Relaxed structures: P-3m1 CaI2(0001) on F-43m ZnS(110)

5 cells of CaI2(0001) on 4 of ZnS(110), with [1-100] along [1-10]; the film is strained by −2.0% and −3.9% in the plane and +2.5% along its normal. The learned potential PET-MAD placed the film on the substrate, for up to three pairs of terminations. DFT then relaxed up to 6 Å on each side of the interface, with the rest of the substrate held and the rest of the film rigid, and the same atoms of each slab alone.

The interface (15 Ca, 30 I, 40 S and 40 Zn atoms), relaxed in r2SCAN+rVV10:
125
Lattice="-7.595 0 0 -3.7975 -10.7409 0 0 0 51.84" pbc="T T F"
S -7.597 -6.62 6.708
S -3.799 -6.62 6.708
S -7.597 -1.25 6.708
S -3.799 -1.25 6.708
Zn -9.497 -7.673 7.273
Zn -5.699 -7.673 7.273
Zn -5.699 -2.303 7.273
Zn -1.902 -2.303 7.273
Zn -7.593 -5.375 8.648
Zn -3.796 -5.375 8.648
Zn -7.593 -0.004 8.648
Zn -3.796 -0.004 8.648
S -9.493 -9.398 8.75
S -5.695 -9.398 8.75
S -5.695 -4.027 8.75
S -1.898 -4.027 8.75
S -7.594 -6.694 10.607
S -3.796 -6.694 10.607
S -7.594 -1.323 10.607
S -3.796 -1.323 10.607
Zn -9.493 -8.045 10.656
Zn -5.695 -8.045 10.656
Zn -5.695 -2.675 10.656
Zn -1.898 -2.675 10.656
S -9.494 -9.398 12.527
S -5.696 -9.398 12.527
Zn -7.595 -5.37 12.527
Zn -3.798 -5.37 12.527
S -5.696 -4.028 12.527
S -1.899 -4.028 12.527
Zn -3.798 0 12.527
Zn 0 0 12.527
Zn -9.494 -8.056 14.425
Zn -5.696 -8.056 14.425
S -7.595 -6.713 14.425
S -3.798 -6.713 14.425
Zn -5.696 -2.685 14.425
Zn -1.899 -2.685 14.425
S -7.595 -1.343 14.425
S -3.798 -1.343 14.425
S -9.494 -9.398 16.324
S -5.696 -9.398 16.324
Zn -7.595 -5.37 16.324
Zn -3.798 -5.37 16.324
S -5.696 -4.028 16.324
S -1.899 -4.028 16.324
Zn -3.798 0 16.324
Zn 0 0 16.324
Zn -9.494 -8.056 18.223
Zn -5.696 -8.056 18.223
S -7.595 -6.713 18.223
S -3.798 -6.713 18.223
Zn -5.696 -2.685 18.223
Zn -1.899 -2.685 18.223
S -7.595 -1.343 18.223
S -3.798 -1.343 18.223
Zn -7.594 -10.731 20.103
Zn -3.797 -10.727 20.1
S -9.491 -9.378 20.137
S -5.699 -9.377 20.137
Zn -7.596 -5.359 20.1
Zn -3.798 -5.36 20.102
S -5.697 -4.011 20.135
S -1.899 -4.01 20.137
S -7.598 -6.716 21.997
S -3.798 -6.716 21.998
S -3.796 -1.35 21.999
S -7.595 -1.341 21.999
Zn -9.494 -8.064 22.1
Zn -5.7 -8.062 22.097
Zn -5.699 -2.693 22.096
Zn -1.894 -2.695 22.099
Zn -7.597 -10.388 23.508
Zn -3.799 -10.367 23.496
Zn -7.593 -5.016 23.508
Zn -3.8 -5.003 23.492
S -9.491 -9.309 24.038
S -5.702 -9.309 24.034
S -5.699 -3.938 24.032
S -1.896 -3.944 24.031
I -7.567 -6.899 27.151
I -3.802 -4.803 27.242
I -7.593 -2.584 27.198
I -3.782 -0.494 27.162
I -3.816 -9.05 27.263
Ca -8.865 -9.056 28.988
Ca -8.859 -4.764 29.008
Ca -5.081 -2.618 29.019
Ca -5.085 -6.918 29.079
Ca -1.279 -0.472 29.052
I -6.336 -0.458 30.848
I -6.387 -9.07 30.866
I -2.529 -6.913 30.854
I -6.369 -4.747 30.865
I -2.566 -2.629 30.851
I -3.853 -9.056 34.317
I -7.65 -6.907 34.317
I -3.853 -4.759 34.317
I -7.65 -2.611 34.317
I -3.853 -0.463 34.317
Ca -8.928 -9.054 36.155
Ca -5.13 -6.906 36.155
Ca -8.928 -4.758 36.155
Ca -5.13 -2.61 36.155
Ca -1.333 -0.462 36.155
I -6.409 -9.053 37.993
I -2.612 -6.905 37.993
I -6.409 -4.757 37.993
I -2.612 -2.608 37.993
I -6.409 -0.46 37.993
I -3.895 -9.057 41.472
I -7.692 -6.909 41.472
I -3.895 -4.761 41.472
I -7.692 -2.612 41.472
I -3.895 -0.464 41.472
Ca -8.972 -9.057 43.306
Ca -5.174 -6.909 43.306
Ca -8.972 -4.761 43.306
Ca -5.175 -2.612 43.306
Ca -1.377 -0.464 43.306
I -6.455 -9.055 45.132
I -2.658 -6.907 45.132
I -6.455 -4.759 45.132
I -2.658 -2.611 45.132
I -6.455 -0.463 45.132

The strained slab of P-3m1 CaI2(0001) alone (15 Ca and 30 I atoms), relaxed in r2SCAN+rVV10:
45
Lattice="-7.595 0 0 -3.7975 -10.7409 0 0 0 32" pbc="T T F"
I -3.796 -9.056 7.025
I -7.594 -6.91 7.026
I -3.795 -4.76 7.025
I -7.594 -2.612 7.025
I -3.798 -0.464 7.026
Ca -8.874 -9.057 8.856
Ca -5.076 -6.909 8.855
Ca -8.872 -4.76 8.854
Ca -5.072 -2.611 8.852
Ca -1.277 -0.464 8.854
I -6.357 -9.056 10.688
I -2.559 -6.906 10.688
I -6.358 -4.757 10.686
I -2.558 -2.609 10.687
I -6.357 -0.463 10.688
I -3.853 -9.056 14.16
I -7.65 -6.907 14.16
I -3.853 -4.759 14.16
I -7.65 -2.611 14.16
I -3.853 -0.463 14.16
Ca -8.928 -9.054 15.998
Ca -5.13 -6.906 15.998
Ca -8.928 -4.758 15.998
Ca -5.13 -2.61 15.998
Ca -1.333 -0.462 15.998
I -6.409 -9.053 17.836
I -2.612 -6.905 17.836
I -6.409 -4.757 17.836
I -2.612 -2.608 17.836
I -6.409 -0.46 17.836
I -3.895 -9.057 21.315
I -7.692 -6.909 21.315
I -3.895 -4.761 21.315
I -7.692 -2.612 21.315
I -3.895 -0.464 21.315
Ca -8.972 -9.057 23.149
Ca -5.174 -6.909 23.149
Ca -8.972 -4.761 23.149
Ca -5.175 -2.612 23.149
Ca -1.377 -0.464 23.149
I -6.455 -9.055 24.975
I -2.658 -6.907 24.975
I -6.455 -4.759 24.975
I -2.658 -2.611 24.975
I -6.455 -0.463 24.975
